Relaxed surfaces of Ba3Sr3Sb2N2 (P63/mmc)

Miller indices refer to the conventional cell with roughly a = 7.5 Å, c = 12.7 Å. A slab's termination, or an adsorbate's site, needn't be the most stable one. Unless it was free, the lattice is the bulk crystal's, which may come from another functional.

A (10-10) slab (12 Ba, 8 N, 8 Sb and 12 Sr atoms), relaxed in r2SCAN+rVV10:
40
Lattice="7.4278 0 0 0 12.5532 0 0 0 28.6652" pbc="T T F"
Sr 3.714 5.826 8.205
Sb 0 6.438 8.291
Ba 1.963 9.326 9.041
Ba 5.464 9.326 9.041
Ba 0 3.35 9.946
N 3.714 7.64 9.879
N 3.714 10.973 10.228
Sb 3.714 3.209 10.268
Sr 2.01 0.135 11.079
Sr 5.418 0.135 11.079
Sr 1.827 6.345 11.258
Sr 5.601 6.345 11.258
N 0 1.382 12.031
Sb 0 9.487 12.133
Ba 3.714 9.527 12.201
N 0 4.853 12.256
Ba 1.76 3.124 13.199
Ba 5.667 3.124 13.199
Sr 0 12.433 14.149
Sb 3.714 0.006 14.262
Sb 3.714 6.283 14.403
Sr 0 6.157 14.516
Ba 1.76 9.4 15.466
Ba 5.667 9.4 15.466
N 0 11.13 16.409
Sb 0 3.21 16.532
Ba 3.714 3.251 16.465
N 0 7.659 16.634
Sr 1.827 0.068 17.407
Sr 5.601 0.068 17.407
Sr 2.01 6.411 17.586
Sr 5.418 6.411 17.586
N 3.714 4.696 18.438
Sb 3.714 9.486 18.397
Ba 0 9.626 18.719
N 3.714 1.364 18.787
Ba 1.963 3.049 19.624
Ba 5.464 3.049 19.624
Sb 0 0.162 20.375
Sr 3.714 12.103 20.46

A (10-10) slab (12 Ba, 8 N, 8 Sb and 12 Sr atoms), relaxed in r2SCAN+rVV10 with the first 12 atoms held:
40
Lattice="7.4278 0 0 0 12.5532 0 0 0 27.5572" pbc="T T F"
Ba 1.795 3.138 12.116
Ba 5.633 3.138 12.116
Sr 0 0 13.225
Sb 3.714 0 13.225
Sr 0 6.277 13.225
Sb 3.714 6.277 13.225
Ba 1.795 9.415 14.333
Ba 5.633 9.415 14.333
Sb 0 3.138 15.369
Ba 3.714 3.138 15.441
N 0 7.716 15.369
N 0 11.114 15.369
Ba 2.052 9.415 8.049
Ba 5.376 9.415 8.049
Ba 0 3.138 8.946
N 3.714 7.847 9.072
N 3.714 10.983 9.072
Sb 3.714 3.138 9.187
Sr 2.015 0.099 10.075
Sr 5.412 0.099 10.075
Sr 2.015 6.177 10.075
Sr 5.412 6.177 10.075
N 0 1.416 10.895
N 0 4.86 10.895
Sb 0 9.415 10.929
Ba 3.714 9.415 11.198
Sr 1.806 6.284 16.444
Sr 5.622 6.284 16.444
Sr 1.806 12.546 16.444
Sr 5.622 12.546 16.444
Sb 3.714 9.415 17.336
N 3.714 1.383 17.604
N 3.714 4.893 17.604
Ba 0 9.415 17.791
Ba 1.851 3.138 18.633
Ba 5.577 3.138 18.633
Sb 0 0.115 19.313
Sb 0 6.161 19.313
Sr 3.714 6.641 19.384
Sr 3.714 12.188 19.384

A (11-20) slab (18 Ba, 12 N, 12 Sb and 18 Sr atoms), relaxed in r2SCAN+rVV10:
60
Lattice="12.5532 0 0 0 12.8652 0 0 0 26.9416" pbc="T T F"
Ba 9.473 1.145 8.097
Ba 3.197 11.72 8.097
Sr 5.783 3.465 8.375
Sr 12.06 9.4 8.375
N 7.556 2.194 9.41
N 1.28 10.671 9.41
Ba 9.525 4.327 9.744
Ba 3.248 8.539 9.744
Sb 3.256 1.919 9.872
N 10.948 2.065 9.896
N 4.672 10.801 9.896
Sb 9.533 10.946 9.872
Sr 0.064 0.08 9.966
Sb 6.308 6.27 9.999
Sb 0.031 6.595 9.999
Sr 6.341 12.785 9.966
Sr 0.119 3.37 11.409
Sr 6.395 9.495 11.409
Ba 3.191 5.264 11.613
Ba 9.468 7.601 11.613
Ba 9.547 1.149 11.693
Sr 6.364 3.198 11.732
Sr 0.087 9.667 11.732
Ba 3.27 11.716 11.693
Sb 6.315 0.015 13.471
Ba 3.097 2.199 13.471
N 1.441 4.233 13.471
N 4.888 4.21 13.471
Sb 9.433 4.332 13.471
Sr 0.034 6.428 13.471
Sr 6.31 6.437 13.471
Sb 3.157 8.533 13.471
N 7.718 8.632 13.471
N 11.165 8.656 13.471
Ba 9.373 10.666 13.471
Sb 0.038 12.85 13.471
Ba 9.547 1.149 15.248
Sr 6.364 3.198 15.21
Sr 0.087 9.667 15.21
Ba 3.27 11.716 15.248
Ba 3.191 5.264 15.329
Ba 9.468 7.601 15.329
Sr 0.119 3.37 15.533
Sr 6.395 9.495 15.533
Sb 6.308 6.27 16.942
Sb 0.031 6.595 16.942
Sr 0.064 0.08 16.976
N 10.948 2.065 17.046
N 4.672 10.801 17.046
Sr 6.341 12.785 16.976
Sb 3.256 1.919 17.07
Sb 9.533 10.946 17.07
Ba 9.525 4.327 17.198
Ba 3.248 8.539 17.198
N 7.556 2.194 17.532
N 1.28 10.671 17.532
Sr 5.783 3.465 18.567
Sr 12.06 9.4 18.567
Ba 9.473 1.145 18.845
Ba 3.197 11.72 18.845

A (10-12) slab (18 Ba, 12 N, 12 Sb and 18 Sr atoms), relaxed in r2SCAN+rVV10 with the first 24 atoms held:
60
Lattice="7.4278 0 0 0 17.9749 0 0 0 29.2771" pbc="T T F"
Sr 1.857 2.081 12.392
Sr 5.571 2.081 12.392
Sr 1.857 11.069 12.392
Sr 5.571 11.069 12.392
N 3.714 3.854 12.674
Ba 1.919 5.782 13.166
Ba 5.509 5.782 13.166
Sb 0 14.028 13.89
Ba 3.714 13.976 13.94
N 3.714 11.307 14.171
Sb 0 8.767 14.639
Sr 3.714 8.767 14.639
Sr 0 17.754 14.639
Sb 3.714 17.754 14.639
N 3.714 6.227 15.106
Ba 3.714 3.557 15.337
Sb 0 3.506 15.387
Ba 1.919 11.752 16.111
Ba 5.509 11.752 16.111
N 3.714 13.68 16.603
Sr 1.857 6.465 16.885
Sr 5.571 6.465 16.885
Sr 1.857 15.452 16.885
Sr 5.571 15.452 16.885
Sr 0.011 6.287 7.686
N 7.42 8.445 8.328
Sr 4.889 15.789 8.477
Ba 5.604 10.147 8.739
Ba 1.789 10.165 8.734
Ba 7.378 0.652 9.359
Sb 3.726 0.8 9.674
N 6.909 15.932 9.698
Sr 3.718 4.226 10.194
Sb 3.684 13.197 10.181
Sr 7.401 13.475 10.208
Sb 7.422 4.33 10.281
N 7.406 10.851 10.477
Ba 7.421 8.062 10.909
Sb 3.704 8.212 11.086
Ba 1.685 16.393 11.39
Ba 5.568 16.445 11.822
N 0.007 0.311 12.097
N 0.007 17.223 17.181
Ba 5.568 1.089 17.456
Ba 1.685 1.14 17.887
Sb 3.704 9.322 18.191
Ba 7.421 9.471 18.368
N 7.406 6.683 18.8
Sb 7.422 13.203 18.996
Sr 7.401 4.059 19.069
Sb 3.684 4.337 19.096
Sr 3.718 13.308 19.083
N 6.909 1.602 19.579
Sb 3.726 16.734 19.604
Ba 7.378 16.882 19.918
Ba 1.789 7.368 20.543
Ba 5.604 7.387 20.539
Sr 4.889 1.745 20.8
N 7.42 9.089 20.95
Sr 0.011 11.247 21.591

A (21-30) slab (30 Ba, 20 N, 20 Sb and 30 Sr atoms), relaxed in r2SCAN+rVV10 with the first 48 atoms held:
100
Lattice="12.5532 0 0 0 19.652 0 0 0 29.9282" pbc="T T F"
Sr 0 0.702 12.303
Sr 6.277 0.702 12.303
Sr 0 10.528 12.303
Sr 6.277 10.528 12.303
N 1.439 18.248 12.708
N 4.837 18.248 12.708
Sb 9.415 18.248 12.708
Ba 9.415 8.469 12.763
Ba 3.138 16.213 13.1
Ba 3.138 6.293 13.181
Sr 0 4.211 13.519
Sr 6.277 4.211 13.519
Sb 0 14.037 13.519
Sb 6.277 14.037 13.519
Ba 9.415 2.129 13.856
Ba 9.415 11.861 13.937
Sb 3.138 9.826 14.329
N 7.716 9.826 14.329
N 11.114 9.826 14.329
Ba 3.138 19.605 14.275
Sr 0 7.72 14.734
Sr 6.277 7.72 14.734
Sr 0 17.546 14.734
Sr 6.277 17.546 14.734
N 1.439 5.615 15.14
N 4.837 5.615 15.14
Sb 9.415 5.615 15.14
Ba 9.415 15.488 15.194
Ba 3.138 3.58 15.531
Ba 3.138 13.312 15.613
Sb 0 1.404 15.95
Sb 6.277 1.404 15.95
Sr 0 11.23 15.95
Sr 6.277 11.23 15.95
Ba 9.415 9.148 16.287
Ba 9.415 18.879 16.369
Ba 3.138 6.971 16.706
Sb 3.138 16.845 16.76
N 7.716 16.845 16.76
N 11.114 16.845 16.76
Sr 0 4.913 17.166
Sr 6.277 4.913 17.166
Sr 0 14.739 17.166
Sr 6.277 14.739 17.166
Ba 9.415 2.855 17.625
N 1.439 12.633 17.571
N 4.837 12.633 17.571
Sb 9.415 12.633 17.571
Ba 9.415 14.117 8.086
Ba 3.138 11.871 8.292
Sr 6.701 9.614 9.07
Sr 12.129 9.614 9.07
Ba 9.415 17.286 9.248
N 7.829 15.367 9.618
N 11.001 15.367 9.618
Sb 3.138 15.221 9.722
N 1.336 11.117 9.963
N 4.941 11.117 9.963
Sr 0.078 13.42 9.956
Sr 6.199 13.42 9.956
Sb 9.415 11.342 10.194
Ba 9.415 1.634 10.428
Ba 3.138 8.92 10.657
Ba 3.138 18.953 10.802
Sr 0.114 16.592 11.165
Sr 6.163 16.592 11.165
Sb 6.291 7.259 11.26
Sb 12.539 7.259 11.26
Ba 9.415 4.888 11.49
Ba 9.415 14.687 11.624
Ba 3.138 12.431 11.858
N 7.843 2.692 11.962
N 10.987 2.692 11.962
Sb 3.138 2.597 12.116
Ba 3.138 10.451 17.938
Ba 3.138 0.577 18.065
Sb 6.288 8.608 18.113
Sb 12.542 8.608 18.113
Sr 0.024 18.199 18.229
Sr 6.253 18.199 18.229
Ba 9.415 6.285 18.868
Sb 3.138 3.848 19.026
Ba 9.415 16.011 18.976
N 7.825 4.068 19.157
N 11.005 4.068 19.157
Ba 3.138 13.984 19.19
Sr 6.615 11.941 19.319
Sr 12.215 11.941 19.319
Sr 0.086 2.213 19.412
Sr 6.19 2.213 19.412
Sb 9.415 0.044 20.005
N 1.35 19.628 20.324
N 4.927 19.628 20.324
Ba 3.138 17.44 20.45
Sb 0.122 15.505 20.469
Sb 6.155 15.505 20.469
Ba 9.415 3.553 21.003
Ba 3.138 1.368 21.549
Sr 6.705 18.549 21.602
Sr 12.124 18.549 21.602
